Relaxed crystal structures

EuMg2Sb2 (P-3m1), relaxed in PBE:
{"group": "P-3m1", "cell": {"a": 4.725, "c": 7.67}, "sites": [["Eu", "1a", 0, 0, 0], ["Mg", "2d", "1/3", "2/3", 0.3687], ["Sb", "2d", "1/3", "2/3", 0.7505]]}

EuMg2As2 (P-3m1), relaxed in PBE:
{"group": "P-3m1", "cell": {"a": 4.413, "c": 7.24}, "sites": [["Eu", "1a", 0, 0, 0], ["Mg", "2d", "1/3", "2/3", 0.3675], ["As", "2d", "1/3", "2/3", 0.7461]]}

Li2CeAs2 (P-3m1), relaxed in PBE:
{"group": "P-3m1", "cell": {"a": 4.276, "c": 6.845}, "sites": [["Ce", "1a", 0, 0, 0], ["Li", "2d", "1/3", "2/3", 0.3758], ["As", "2d", "1/3", "2/3", 0.7679]]}

Li2EuTe2 (P-3m1), relaxed in PBE:
{"group": "P-3m1", "cell": {"a": 4.62, "c": 7.589}, "sites": [["Eu", "1a", 0, 0, 0], ["Li", "2d", "1/3", "2/3", 0.3744], ["Te", "2d", "1/3", "2/3", 0.746]]}

Y2Te3 (P-3m1), relaxed in PBE:
{"group": "P-3m1", "cell": {"a": 4.392, "c": 11.379}, "sites": [["Te", "1a", 0, 0, 0], ["Y", "2d", "1/3", "2/3", 0.1766], ["Te", "2d", "1/3", "2/3", 0.685]]}

Y2PtTe2 (P-3m1), relaxed in PBE:
{"group": "P-3m1", "cell": {"a": 4.36, "c": 10.306}, "sites": [["Pt", "1a", 0, 0, 0], ["Y", "2d", "1/3", "2/3", 0.1543], ["Te", "2d", "1/3", "2/3", 0.6884]]}

Y2PtI2 (P-3m1), relaxed in PBE:
{"group": "P-3m1", "cell": {"a": 4.134, "c": 11.792}, "sites": [["Pt", "1a", 0, 0, 0], ["Y", "2d", "1/3", "2/3", 0.1325], ["I", "2d", "1/3", "2/3", 0.687]]}

Pt2Al3 (P-3m1), relaxed in PBE:
{"group": "P-3m1", "cell": {"a": 4.238, "c": 5.239}, "sites": [["Al", "1a", 0, 0, 0], ["Pt", "2d", "1/3", "2/3", 0.1666], ["Al", "2d", "1/3", "2/3", 0.6468]]}

Ca2YAs2 (P-3m1), relaxed in PBE:
{"group": "P-3m1", "cell": {"a": 4.23, "c": 10.157}, "sites": [["Y", "1a", 0, 0, 0], ["Ca", "2d", "1/3", "2/3", 0.3119], ["As", "2d", "1/3", "2/3", 0.8366]]}

Li2SrTe2 (P-3m1), relaxed in PBE:
{"group": "P-3m1", "cell": {"a": 4.669, "c": 7.692}, "sites": [["Sr", "1a", 0, 0, 0], ["Li", "2d", "1/3", "2/3", 0.3763], ["Te", "2d", "1/3", "2/3", 0.7423]]}

Li2BaTe2 (P-3m1), relaxed in PBE:
{"group": "P-3m1", "cell": {"a": 4.784, "c": 7.961}, "sites": [["Ba", "1a", 0, 0, 0], ["Li", "2d", "1/3", "2/3", 0.3799], ["Te", "2d", "1/3", "2/3", 0.7324]]}
